Relaxed point defects in LiMgBO3 (C2/c)

Each is one defect in a periodic cell, named by the atoms that it adds and removes. Nearby atoms may have rearranged, and its site needn't be the most stable one. Unless it was free, the lattice is the bulk crystal's, which may come from another functional.

One interstitial O atom (B16Li16Mg16O49, charge -1, atomic moments summing to 0.9 μB), loosely relaxed in r2SCAN:
97
Lattice="10.2183 0 0.9039 5.1091 -8.9475 0.452 -4.0349 0 -10.2786" pbc="T T T"
O 3.096 -7.415 -9.059
O 0.49 -2.956 -9.031
Mg -0.765 -1.408 -8.738
Li 1.829 -8.935 -8.644
Mg 1.806 -5.978 -8.6
O 5.589 -3.01 -8.579
O 5.224 -8.574 -8.541
Li -0.8 -4.408 -8.521
B 1.774 -2.963 -8.499
O 8.167 -7.468 -8.312
O 2.457 -4.139 -8.341
Mg 4.32 -1.501 -8.313
B 4.278 -7.565 -8.18
O 2.348 -1.765 -8.084
Mg 6.784 -6.035 -8.049
Li 4.317 -4.457 -8.008
B 6.871 -3.004 -8.032
Li 6.904 -8.901 -7.884
B 9.466 -7.446 -7.823
O 7.52 -4.191 -7.826
O 4.825 -6.304 -7.726
O 7.447 -1.786 -7.663
O 10.163 -8.624 -7.645
O 10.04 -6.233 -7.479
O 3.361 -8.277 -7.145
O 1.898 -6.305 -6.561
O -0.725 -1.786 -6.624
Li 2.404 -4.457 -6.282
B -0.15 -3.004 -6.257
O 4.372 -1.765 -6.205
B 2.445 -7.566 -6.108
Mg 2.4 -1.501 -5.976
O 6.898 -6.232 -5.906
O 4.264 -4.139 -5.949
Li 7.519 -4.407 -5.767
B 4.947 -2.962 -5.79
O 6.775 -8.623 -5.739
Mg 4.914 -5.977 -5.688
O 1.132 -3.011 -5.71
Li 4.89 -8.935 -5.64
B 7.471 -7.445 -5.562
O 9.417 -4.191 -5.558
Mg 7.485 -1.407 -5.55
Li 10.034 -8.9 -5.499
Mg 10.156 -6.035 -5.337
O 6.23 -2.955 -5.257
O 3.625 -7.414 -5.227
O 8.771 -7.467 -5.073
O 11.715 -8.573 -4.844
O 2.5 -1.509 -3.898
O 5.042 -5.935 -3.587
Mg 1.233 -3.004 -3.635
O -0.622 -0.343 -3.614
O 1.906 -4.817 -3.358
B 3.801 -1.518 -3.375
O 7.646 -1.51 -3.444
Li 1.244 -0.099 -3.378
Mg 3.753 -7.444 -3.268
O 10.218 -5.992 -3.275
O 4.503 -0.366 -3.3
Mg 6.331 -2.959 -3.182
B 6.352 -5.967 -3.138
Li 3.767 -4.54 -3.099
Mg 8.935 -7.494 -2.997
O 7.051 -4.801 -2.976
O 4.344 -2.733 -2.951
Li 11.476 -8.898 -2.93
B 8.909 -1.526 -2.897
O 6.925 -7.197 -2.798
Li 8.921 -4.57 -2.728
B 11.461 -6.003 -2.649
O 9.485 -2.733 -2.512
O 11.994 -7.184 -2.163
O 1.27 -2.734 -1.498
O 1.161 -0.344 -1.301
O 3.831 -7.197 -1.21
O 6.412 -2.733 -1.059
B 1.847 -1.528 -1.113
O 3.707 -4.799 -1.033
O 8.977 -7.184 -0.944
B 4.403 -5.967 -0.871
Li 6.989 -4.54 -0.91
Mg 4.425 -2.957 -0.828
Mg 7 -7.445 -0.739
O 8.849 -4.817 -0.653
O 6.253 -0.366 -0.712
O 3.109 -1.509 -0.566
B 6.955 -1.518 -0.635
Li 9.512 -0.099 -0.633
B 9.511 -6.003 -0.458
O 5.713 -5.935 -0.422
Li 12.054 -4.572 -0.379
Mg 9.523 -3.004 -0.374
Li 9.498 -8.897 -0.176
Mg 12.04 -7.494 -0.111
O 8.256 -1.508 -0.113
O 10.755 -5.993 0.166

One interstitial Mg atom (B16Li16Mg17O48, charge +2), loosely relaxed in r2SCAN:
97
Lattice="10.2183 0 0.9039 5.1091 -8.9475 0.452 -4.0349 0 -10.2786" pbc="T T T"
Mg -3.235 -0.089 -9.186
O 0.526 -3.102 -9.073
O 3.03 -7.43 -8.806
Mg -0.643 -1.559 -8.758
Mg 1.764 -5.873 -8.66
O 5.648 -2.908 -8.587
Li -0.813 -4.447 -8.543
B 1.792 -3.001 -8.512
O 8.137 -7.527 -8.44
B 4.332 -7.433 -8.276
O 2.535 -4.129 -8.298
Mg 4.248 -1.512 -8.345
O 4.985 -8.625 -8.104
Mg 6.889 -6.007 -8.144
Li 4.395 -4.407 -8.077
B 6.921 -3.002 -8.06
O 2.266 -1.75 -8.118
B 9.434 -7.459 -8.014
Li 6.868 -8.876 -7.863
O 4.923 -6.251 -7.882
O 7.54 -4.195 -7.885
O 10.181 -8.627 -7.827
O 7.58 -1.819 -7.662
O 10.017 -6.29 -7.557
O -0.601 -1.696 -6.648
O 1.674 -6.307 -6.442
B -0.134 -2.943 -6.266
Li 10.53 -7.694 -6.22
Li 2.457 -4.465 -6.25
O 4.356 -1.79 -6.229
Li 4.991 -8.831 -6.054
B 2.364 -7.468 -6.071
O 7.03 -6.266 -5.986
O 4.331 -4.182 -6.011
Mg 2.387 -1.563 -6.016
Mg 5.02 -5.997 -5.763
Li 7.465 -4.394 -5.836
B 4.966 -2.985 -5.833
O 1.131 -3.085 -5.712
O 6.89 -8.622 -5.641
B 7.614 -7.448 -5.571
O 9.299 -4.046 -5.588
O 3.629 -7.449 -5.539
Mg 7.621 -1.528 -5.526
O 11.926 -8.675 -5.439
O 6.242 -2.937 -5.283
Li 4.939 -0.309 -5.214
O 8.942 -7.457 -5.081
Mg 10.021 -5.727 -5.07
O 2.514 -1.505 -3.922
O 5.098 -6.043 -3.721
O -0.577 -0.343 -3.66
Mg 1.24 -2.998 -3.618
Li 6.392 -8.921 -3.518
O 7.664 -1.489 -3.478
Mg 3.76 -7.483 -3.439
O 1.955 -4.827 -3.405
B 3.793 -1.553 -3.393
O 4.53 -0.373 -3.331
B 6.371 -6.024 -3.166
Li 3.822 -4.583 -3.177
Mg 6.36 -3 -3.213
O 10.145 -5.91 -3.124
O 7.031 -4.843 -2.971
O 4.364 -2.741 -2.985
Mg 8.939 -7.466 -2.907
B 8.942 -1.518 -2.92
O 6.959 -7.239 -2.781
Li 6.372 -0.135 -2.844
B 11.461 -5.979 -2.65
Li 8.861 -4.534 -2.579
O 9.48 -2.728 -2.503
O 11.992 -7.223 -2.328
O 1.31 -2.7 -1.509
O 3.85 -7.226 -1.311
O 3.742 -4.838 -1.119
O 6.413 -2.748 -1.096
B 1.874 -1.539 -1.031
Li 4.431 -0.081 -1.007
B 4.416 -6.01 -0.94
Li 6.971 -4.563 -0.907
Mg 4.445 -3.027 -0.88
O 1.117 -0.368 -0.903
O 6.285 -0.366 -0.892
O 8.962 -7.221 -0.827
Mg 6.986 -7.462 -0.712
B 6.968 -1.542 -0.692
Li 9.549 -0.12 -0.738
O 8.828 -4.826 -0.585
O 3.185 -1.505 -0.58
O 5.707 -5.992 -0.406
B 9.524 -5.997 -0.435
Li 12.102 -4.561 -0.445
Mg 9.539 -2.99 -0.377
Mg 12.083 -7.485 -0.221
O 8.235 -1.515 -0.127
O 10.814 -5.982 0.073

One interstitial B atom (B17Li16Mg16O48, charge +3), loosely relaxed in r2SCAN:
97
Lattice="10.2183 0 0.9039 5.1091 -8.9475 0.452 -4.0349 0 -10.2786" pbc="T T T"
B -3.274 -0.205 -9.588
O 0.527 -2.975 -9.083
Mg -0.794 -1.574 -8.776
O 2.644 -7.973 -8.688
Mg 2.102 -5.896 -8.559
O 5.584 -2.987 -8.619
Li -0.604 -4.43 -8.533
B 1.783 -2.899 -8.502
Li 6.857 -8.932 -8.38
O 8.431 -7.595 -8.4
B 4.051 -7.654 -8.283
O 2.494 -4.034 -8.251
Mg 4.272 -1.516 -8.342
B 6.856 -2.866 -8.169
O 4.927 -8.658 -8.125
O 4.225 -6.33 -8.064
Mg 7.178 -5.915 -8.128
Li 4.342 -4.402 -8.072
O 2.292 -1.655 -8.131
O 10.578 -8.775 -8.005
B 9.739 -7.539 -8.024
O 7.69 -3.911 -7.925
O 7.329 -1.467 -7.946
O 10.311 -6.432 -7.465
O -0.82 -1.806 -6.73
Li 11.283 -7.831 -6.495
O 1.864 -6.288 -6.336
B -0.191 -2.99 -6.311
O 6.908 -6.267 -6.187
Li 2.438 -4.361 -6.24
O 4.372 -1.738 -6.241
Li 4.98 -8.919 -6.116
O 4.368 -4.148 -6.065
Mg 2.381 -1.482 -6.051
B 4.985 -2.941 -5.853
B 2.398 -7.458 -5.793
Mg 4.921 -6.003 -5.779
Li 7.503 -4.355 -5.773
O 1.072 -2.946 -5.742
O 6.75 -8.586 -5.564
B 7.488 -7.433 -5.62
O 9.409 -4.194 -5.627
O 3.713 -7.56 -5.42
O 6.259 -2.892 -5.291
Mg 7.526 -1.395 -5.349
Mg 10.107 -5.931 -5.179
Li 4.806 -0.136 -5.238
O 8.769 -7.4 -5.074
O 11.787 -8.576 -4.917
O 2.514 -1.497 -3.93
O 5.078 -5.956 -3.724
Mg 1.207 -2.962 -3.676
Li 6.377 -8.925 -3.609
O -0.549 -0.39 -3.557
Mg 3.869 -7.494 -3.36
O 1.901 -4.778 -3.36
B 3.782 -1.538 -3.377
O 7.65 -1.472 -3.36
O 4.483 -0.337 -3.273
B 6.349 -5.988 -3.18
O 10.203 -6.016 -3.167
Li 3.788 -4.557 -3.167
Mg 6.354 -2.995 -3.187
O 7.069 -4.844 -2.991
O 4.359 -2.725 -2.959
Li 6.372 -0.035 -2.974
Mg 8.864 -7.437 -2.935
O 6.873 -7.239 -2.788
B 8.937 -1.543 -2.847
B 11.486 -5.977 -2.625
Li 8.93 -4.593 -2.645
O 9.459 -2.777 -2.494
O 12.104 -7.165 -2.225
O 1.244 -2.689 -1.513
O 3.996 -7.229 -1.233
Li 4.42 -0.095 -1.151
O 6.413 -2.733 -1.086
O 3.752 -4.854 -1.002
B 1.849 -1.595 -1.015
Li 7.027 -4.548 -0.928
Mg 4.457 -3.01 -0.855
Mg 6.889 -7.484 -0.818
O 8.863 -7.251 -0.778
B 4.502 -5.986 -0.842
O 1.019 -0.406 -0.757
O 6.239 -0.344 -0.751
B 6.947 -1.527 -0.663
Li 9.498 -0.158 -0.71
O 8.884 -4.866 -0.589
O 3.14 -1.496 -0.615
Li 12.094 -4.554 -0.468
B 9.486 -6.068 -0.354
Mg 9.478 -3.019 -0.421
O 5.806 -5.936 -0.318
Mg 12.176 -7.491 -0.198
O 8.23 -1.499 -0.129
O 10.767 -6.111 0.233

One interstitial B atom (B17Li16Mg16O48, charge +2, atomic moments summing to 0.4 μB), loosely relaxed in r2SCAN:
97
Lattice="10.2183 0 0.9039 5.1091 -8.9475 0.452 -4.0349 0 -10.2786" pbc="T T T"
B -3.337 -0.216 -9.599
O 0.525 -2.972 -9.091
O 2.547 -7.995 -8.753
Mg -0.846 -1.609 -8.777
Mg 2.069 -5.873 -8.574
O 5.606 -2.979 -8.639
Li -0.614 -4.444 -8.537
B 1.777 -2.882 -8.5
Li 6.821 -8.901 -8.388
O 8.399 -7.585 -8.416
B 3.947 -7.667 -8.337
Mg 4.26 -1.535 -8.344
O 4.025 -6.346 -8.176
O 2.5 -4.005 -8.243
B 6.869 -2.83 -8.176
O 4.84 -8.657 -8.144
Mg 7.071 -5.867 -8.081
O 2.282 -1.634 -8.128
O 10.514 -8.791 -8.027
B 9.696 -7.534 -8.032
Li 4.41 -4.473 -8.039
O 7.796 -3.784 -7.944
O 7.295 -1.425 -7.922
O 10.284 -6.443 -7.455
O -0.815 -1.805 -6.727
Li 11.253 -7.864 -6.495
O 1.823 -6.289 -6.343
B -0.172 -2.981 -6.304
Li 2.415 -4.383 -6.225
O 4.382 -1.734 -6.248
Li 4.994 -8.878 -6.142
O 7.106 -6.246 -5.971
Mg 2.404 -1.475 -6.043
O 4.28 -4.12 -5.937
B 2.418 -7.43 -5.812
Mg 5.045 -5.955 -5.795
Li 7.532 -4.335 -5.801
B 4.957 -2.943 -5.815
O 1.087 -2.925 -5.731
O 9.438 -4.189 -5.613
O 6.778 -8.588 -5.535
O 3.739 -7.489 -5.451
B 7.582 -7.47 -5.525
Mg 7.531 -1.405 -5.359
O 6.249 -2.9 -5.278
Mg 10.069 -5.959 -5.181
Li 4.869 -0.184 -5.208
O 8.886 -7.556 -5.024
O 11.842 -8.581 -4.918
O 2.527 -1.49 -3.904
O 5.106 -5.956 -3.707
Mg 1.227 -2.969 -3.674
Li 6.384 -8.92 -3.606
O -0.555 -0.386 -3.577
Mg 3.885 -7.481 -3.395
O 1.911 -4.787 -3.384
B 3.795 -1.546 -3.356
O 7.651 -1.489 -3.366
B 6.374 -5.987 -3.168
O 10.199 -6.014 -3.159
Li 3.799 -4.559 -3.219
Mg 6.356 -3.007 -3.182
O 4.523 -0.365 -3.241
O 7.082 -4.837 -2.961
O 4.361 -2.74 -2.952
Li 6.407 -0.031 -2.989
Mg 8.897 -7.469 -2.905
B 8.939 -1.546 -2.857
O 6.907 -7.238 -2.775
B 11.49 -5.983 -2.637
Li 8.936 -4.592 -2.64
O 9.475 -2.772 -2.504
O 12.116 -7.169 -2.246
O 1.247 -2.707 -1.541
O 3.989 -7.226 -1.264
O 6.393 -2.727 -1.085
Li 4.42 -0.097 -1.133
O 3.747 -4.853 -1.036
B 1.826 -1.608 -1.028
B 4.492 -5.985 -0.87
Li 7.026 -4.548 -0.917
Mg 4.435 -3.018 -0.858
Mg 6.889 -7.484 -0.786
O 8.879 -7.253 -0.775
O 0.97 -0.438 -0.78
B 6.94 -1.528 -0.66
O 6.239 -0.339 -0.735
Li 9.474 -0.153 -0.728
O 8.881 -4.866 -0.608
O 3.116 -1.497 -0.624
Li 12.089 -4.573 -0.474
B 9.51 -6.057 -0.376
Mg 9.482 -3.027 -0.421
O 5.787 -5.927 -0.332
Mg 12.176 -7.478 -0.199
O 8.226 -1.516 -0.142
O 10.806 -6.076 0.16

O in place of one Li atom (B16Li15Mg16O49, charge +1, atomic moments summing to 1.8 μB), loosely relaxed in r2SCAN:
96
Lattice="10.2183 0 0.9039 5.1091 -8.9475 0.452 -4.0349 0 -10.2786" pbc="T T T"
O 0.453 -3.033 -9.031
O 3.059 -7.507 -8.809
Mg -0.791 -1.503 -8.756
O 5.806 -2.81 -8.731
Mg 1.735 -6.074 -8.521
Li -0.808 -4.447 -8.457
O 2.391 -4.13 -8.454
B 1.688 -2.839 -8.546
O 8.137 -7.416 -8.374
Li 1.722 -8.924 -8.278
B 4.326 -7.511 -8.268
Mg 4.335 -1.587 -8.328
O 5.045 -8.649 -8.086
Mg 6.862 -5.893 -8.146
O 3.704 -4.037 -8.075
O 2.311 -1.737 -8.134
B 6.971 -2.913 -8.039
Li 6.92 -8.828 -7.83
B 9.409 -7.457 -7.822
O 4.92 -6.344 -7.814
O 7.586 -4.115 -7.822
O 10.058 -8.65 -7.638
O 7.518 -1.732 -7.554
O 10.001 -6.264 -7.401
O -0.704 -1.763 -6.618
O 1.849 -6.214 -6.434
B -0.152 -2.98 -6.236
O 4.379 -1.782 -6.225
Li 4.957 -8.886 -5.952
B 2.388 -7.442 -6.025
O 6.898 -6.24 -5.999
Mg 2.417 -1.5 -5.959
O 6.83 -8.625 -5.804
Li 7.496 -4.391 -5.775
Mg 4.918 -5.93 -5.734
O 4.169 -4.118 -5.721
O 1.139 -3.003 -5.72
B 4.919 -2.963 -5.738
Li 10.034 -8.883 -5.589
B 7.482 -7.439 -5.595
Li 2.334 -4.541 -5.602
O 3.663 -7.467 -5.478
O 9.382 -4.152 -5.523
Mg 7.515 -1.473 -5.483
O 11.902 -8.597 -5.312
Mg 10.067 -5.979 -5.296
O 6.218 -2.977 -5.25
O 8.747 -7.438 -5.029
O 2.515 -1.468 -3.921
O 5.065 -5.996 -3.679
O 1.951 -4.812 -3.556
Mg 1.228 -2.957 -3.636
O -0.633 -0.339 -3.619
Mg 3.782 -7.47 -3.394
B 3.789 -1.492 -3.362
O 7.613 -1.485 -3.434
Li 1.225 -0.074 -3.346
O 10.178 -5.987 -3.237
Li 3.822 -4.548 -3.196
Mg 6.325 -2.982 -3.184
O 4.467 -0.321 -3.165
B 6.338 -5.992 -3.133
Mg 8.874 -7.458 -2.954
O 7.011 -4.81 -2.957
O 4.346 -2.702 -2.964
B 8.901 -1.51 -2.906
Li 6.337 -0.068 -2.895
O 6.906 -7.193 -2.718
B 11.461 -5.996 -2.711
Li 8.895 -4.55 -2.721
O 9.47 -2.723 -2.54
O 12.027 -7.178 -2.266
O 1.354 -2.733 -1.583
O 3.868 -7.213 -1.258
O 1.188 -0.354 -1.295
O 3.747 -4.827 -1.112
B 1.875 -1.526 -1.128
Li 4.423 -0.079 -1.101
O 6.367 -2.731 -1.031
B 4.422 -5.999 -0.878
Li 6.987 -4.567 -0.935
Mg 4.396 -2.998 -0.888
O 8.957 -7.197 -0.809
O 6.291 -0.336 -0.847
O 8.859 -4.804 -0.702
B 6.958 -1.52 -0.664
Mg 6.976 -7.466 -0.623
Li 9.518 -0.102 -0.624
B 9.523 -5.972 -0.465
O 3.137 -1.505 -0.535
Li 12.1 -4.561 -0.447
Mg 9.564 -2.989 -0.419
O 5.693 -5.969 -0.296
Mg 12.094 -7.456 -0.153
O 8.233 -1.53 -0.126
O 10.801 -5.941 0.091

O in place of one Li atom (B16Li15Mg16O49, charge -1), loosely relaxed in r2SCAN:
96
Lattice="10.2183 0 0.9039 5.1091 -8.9475 0.452 -4.0349 0 -10.2786" pbc="T T T"
O 0.434 -3.011 -9.099
O 3.033 -7.554 -8.813
O 5.042 -3.602 -8.755
Mg -0.633 -1.44 -8.808
Li -0.753 -4.471 -8.559
Mg 1.856 -5.972 -8.52
B 1.672 -2.988 -8.469
O 5.97 -2.453 -8.549
Li 1.681 -8.901 -8.252
O 8.103 -7.308 -8.333
Mg 4.177 -1.666 -8.315
B 4.309 -7.471 -8.243
O 2.299 -4.138 -8.189
O 5.072 -8.602 -8.085
Mg 6.685 -5.791 -8.141
O 2.195 -1.742 -8.091
B 7.154 -2.801 -7.903
Li 6.923 -8.79 -7.779
B 9.383 -7.443 -7.791
O 4.791 -6.275 -7.796
O 7.591 -4.06 -7.789
O 9.931 -8.692 -7.616
O 7.73 -1.647 -7.474
O 10.084 -6.305 -7.39
O -0.63 -1.747 -6.499
O 1.888 -6.241 -6.376
Li 2.487 -4.389 -6.324
B -0.127 -2.995 -6.175
O 4.296 -1.834 -6.214
Li 4.989 -8.861 -6.012
B 2.375 -7.475 -5.987
Mg 2.339 -1.507 -5.965
O 6.874 -6.2 -5.945
Mg 4.876 -5.981 -5.777
O 6.837 -8.595 -5.75
Li 7.496 -4.403 -5.712
O 1.158 -3.068 -5.65
B 4.901 -2.982 -5.712
Li 9.979 -8.915 -5.597
B 7.477 -7.393 -5.572
O 4.202 -4.147 -5.572
O 9.377 -4.148 -5.492
O 3.652 -7.558 -5.435
Mg 7.593 -1.433 -5.442
O 11.849 -8.615 -5.27
Mg 10.125 -5.969 -5.303
O 6.23 -2.907 -5.283
O 8.761 -7.399 -5.033
O 2.48 -1.488 -3.881
O 5.027 -6.039 -3.657
Li 3.8 -4.487 -3.626
Mg 1.222 -3.019 -3.62
O -0.646 -0.363 -3.561
O 1.919 -4.841 -3.367
B 3.766 -1.524 -3.356
O 7.609 -1.487 -3.406
Mg 3.762 -7.497 -3.348
Li 1.209 -0.083 -3.329
B 6.312 -6.009 -3.153
O 10.198 -6.01 -3.241
Mg 6.307 -2.978 -3.199
O 4.469 -0.359 -3.195
Mg 8.879 -7.478 -2.98
O 6.977 -4.812 -3.036
O 4.324 -2.738 -2.963
B 8.898 -1.53 -2.876
Li 6.329 -0.08 -2.888
Li 8.875 -4.579 -2.805
O 6.915 -7.193 -2.728
B 11.461 -6.013 -2.664
O 9.453 -2.753 -2.533
O 12.012 -7.218 -2.242
O 1.26 -2.76 -1.528
O 1.163 -0.368 -1.305
O 3.847 -7.244 -1.219
O 6.358 -2.741 -1.085
B 1.83 -1.551 -1.135
Li 4.416 -0.13 -1.131
O 3.672 -4.876 -0.917
O 8.815 -4.907 -0.87
Li 6.958 -4.585 -0.936
Mg 4.375 -3.057 -0.859
O 8.963 -7.281 -0.841
B 4.398 -6.024 -0.822
O 6.28 -0.348 -0.829
B 6.94 -1.543 -0.669
Mg 6.978 -7.499 -0.597
O 3.118 -1.527 -0.604
Li 9.497 -0.138 -0.584
B 9.492 -6.034 -0.525
Li 12.097 -4.59 -0.487
Mg 9.461 -3.104 -0.405
O 5.711 -5.987 -0.338
Mg 12.067 -7.447 -0.099
O 8.215 -1.552 -0.13
O 10.741 -5.951 0.085

O in place of one Li atom (B16Li15Mg16O49, charge -3), loosely relaxed in r2SCAN:
96
Lattice="10.2183 0 0.9039 5.1091 -8.9475 0.452 -4.0349 0 -10.2786" pbc="T T T"
O 0.571 -2.886 -9.403
O 3.077 -7.397 -8.805
Li -0.575 -4.4 -8.816
O 2.751 -3.937 -8.769
Mg -0.683 -1.53 -8.841
O 5.745 -3.042 -8.615
Mg 1.906 -5.748 -8.452
O 8.165 -7.402 -8.358
B 1.597 -3.102 -8.401
Li 1.79 -8.869 -8.33
B 4.37 -7.439 -8.273
Mg 3.976 -2.269 -8.294
O 5.035 -8.633 -8.164
Mg 6.863 -5.878 -8.107
B 6.996 -2.966 -8.074
B 9.475 -7.46 -7.855
O 2.105 -1.81 -7.878
Li 6.921 -8.913 -7.784
O 10.121 -8.664 -7.763
O 4.952 -6.28 -7.823
O 7.727 -4.119 -7.836
O 7.539 -1.73 -7.738
O 10.089 -6.281 -7.455
O 0.818 -3.938 -7.389
O -0.634 -1.905 -6.834
Li -0.118 -0.054 -6.461
O 1.903 -6.263 -6.374
B -0.009 -3.164 -6.331
O 4.306 -1.852 -6.202
B 2.442 -7.497 -6.039
O 6.955 -6.191 -5.967
Li 2.264 -4.329 -6.014
Mg 2.327 -1.47 -5.9
Li 10.079 -8.944 -5.763
Mg 4.945 -5.984 -5.81
O 6.839 -8.562 -5.733
Li 7.556 -4.408 -5.72
B 4.9 -3.009 -5.719
B 7.533 -7.393 -5.588
O 4.167 -4.169 -5.631
Mg 7.649 -1.568 -5.613
O 3.718 -7.539 -5.485
O 11.979 -8.668 -5.375
Mg 10.12 -5.848 -5.381
O 1.068 -2.848 -5.39
O 6.234 -2.976 -5.322
O 8.832 -7.416 -5.08
O 9.214 -4.128 -4.989
O 2.535 -1.385 -3.778
O -0.536 -0.368 -3.775
O 5.086 -6.024 -3.676
Li 3.834 -4.487 -3.603
Mg 1.208 -2.912 -3.51
O 7.7 -1.498 -3.542
Mg 3.86 -7.515 -3.375
O 1.933 -4.784 -3.372
B 3.846 -1.46 -3.356
B 6.383 -6 -3.165
O 10.262 -6.033 -3.222
Mg 6.43 -3.005 -3.247
O 4.58 -0.313 -3.208
Li 1.207 -0.051 -3.242
O 7.072 -4.84 -3.118
Li 8.961 -4.444 -3.099
O 4.402 -2.707 -3.06
Mg 8.928 -7.449 -3.001
Li 6.436 -0.077 -2.957
B 8.961 -1.522 -2.934
O 6.952 -7.2 -2.717
B 11.517 -5.99 -2.668
O 9.431 -2.688 -2.363
O 12.128 -7.18 -2.263
O 1.314 -2.696 -1.474
O 3.907 -7.238 -1.216
O 6.432 -2.689 -1.244
O 1.118 -0.304 -1.21
B 1.86 -1.459 -1.117
Li 4.502 -0.056 -1.111
O 3.71 -4.845 -1.028
Mg 4.444 -2.985 -1.012
B 4.444 -5.989 -0.86
O 6.387 -0.319 -0.898
O 9.002 -7.217 -0.838
B 6.981 -1.546 -0.695
O 3.179 -1.405 -0.731
Mg 7.005 -7.408 -0.584
O 8.849 -4.838 -0.646
B 9.537 -5.982 -0.461
Li 12.119 -4.554 -0.468
Li 6.997 -4.36 -0.371
O 5.725 -5.924 -0.345
Mg 9.536 -3.029 -0.345
Mg 12.136 -7.435 -0.141
O 8.168 -1.622 0.009
O 10.829 -5.952 0.087
Li 9.426 -0.064 0.103

O in place of one Li atom (B16Li15Mg16O49, charge -2, atomic moments summing to 0.9 μB), loosely relaxed in r2SCAN:
96
Lattice="10.2183 0 0.9039 5.1091 -8.9475 0.452 -4.0349 0 -10.2786" pbc="T T T"
O 0.531 -2.974 -9.318
Li -0.679 -4.55 -9.084
O 3.081 -7.429 -8.818
Mg -0.707 -1.52 -8.806
O 2.75 -3.935 -8.719
O 5.761 -3.019 -8.641
Mg 1.946 -5.8 -8.486
O 8.179 -7.368 -8.355
B 1.667 -3.044 -8.399
Li 1.787 -8.873 -8.325
B 4.369 -7.451 -8.273
Mg 4.03 -2.197 -8.309
O 5.041 -8.64 -8.148
Mg 6.843 -5.868 -8.117
B 6.996 -2.958 -8.067
B 9.484 -7.439 -7.851
O 2.125 -1.757 -7.933
Li 6.919 -8.858 -7.79
O 10.121 -8.649 -7.77
O 4.939 -6.285 -7.824
O 7.719 -4.115 -7.835
O 7.536 -1.73 -7.694
O 10.113 -6.258 -7.445
O 0.8 -3.815 -7.386
O -0.659 -1.849 -6.763
O 1.882 -6.223 -6.404
Li -0.136 -0.004 -6.414
B -0.098 -3.104 -6.314
O 4.309 -1.858 -6.229
B 2.42 -7.46 -6.047
O 6.962 -6.184 -5.965
Li 2.365 -4.424 -5.939
Mg 2.351 -1.449 -5.926
Li 10.07 -8.93 -5.764
Mg 4.964 -5.989 -5.806
O 6.832 -8.558 -5.743
Li 7.544 -4.392 -5.733
B 4.915 -3 -5.721
B 7.53 -7.391 -5.587
O 4.197 -4.168 -5.624
Mg 7.605 -1.519 -5.577
O 3.689 -7.497 -5.486
O 1.116 -2.933 -5.478
O 11.951 -8.629 -5.366
Mg 10.084 -5.877 -5.36
O 6.235 -2.952 -5.298
O 8.827 -7.43 -5.074
O 9.208 -4.114 -5.001
O 2.53 -1.423 -3.831
O -0.521 -0.358 -3.829
O 5.085 -6.021 -3.668
Li 3.864 -4.492 -3.649
Mg 1.242 -2.947 -3.53
O 7.688 -1.498 -3.499
Mg 3.854 -7.51 -3.378
O 1.967 -4.807 -3.41
B 3.832 -1.484 -3.361
Li 1.215 -0.059 -3.26
B 6.381 -5.997 -3.155
O 10.262 -6.032 -3.232
Mg 6.415 -3.004 -3.22
O 4.551 -0.335 -3.19
O 7.064 -4.832 -3.095
Li 8.946 -4.451 -3.07
Mg 8.924 -7.458 -2.989
O 4.379 -2.73 -3.037
B 8.974 -1.511 -2.947
Li 6.415 -0.082 -2.924
O 6.951 -7.201 -2.717
B 11.52 -6.006 -2.679
O 9.485 -2.68 -2.409
O 12.115 -7.192 -2.254
O 1.353 -2.722 -1.496
O 3.917 -7.247 -1.221
O 6.384 -2.69 -1.19
O 1.144 -0.333 -1.227
B 1.88 -1.487 -1.109
Li 4.489 -0.06 -1.088
Mg 4.415 -3.017 -1.001
O 3.671 -4.874 -0.907
O 6.375 -0.315 -0.87
O 9.003 -7.213 -0.841
B 4.444 -6.012 -0.831
O 8.861 -4.825 -0.673
B 6.97 -1.54 -0.683
O 3.19 -1.444 -0.668
Mg 7.012 -7.425 -0.601
B 9.539 -5.977 -0.471
Li 12.112 -4.581 -0.497
Li 7.02 -4.362 -0.371
Mg 9.566 -3.024 -0.369
O 5.734 -5.927 -0.338
Mg 12.135 -7.433 -0.135
O 8.183 -1.628 -0.024
O 10.828 -5.947 0.082
Li 9.442 -0.066 0.091
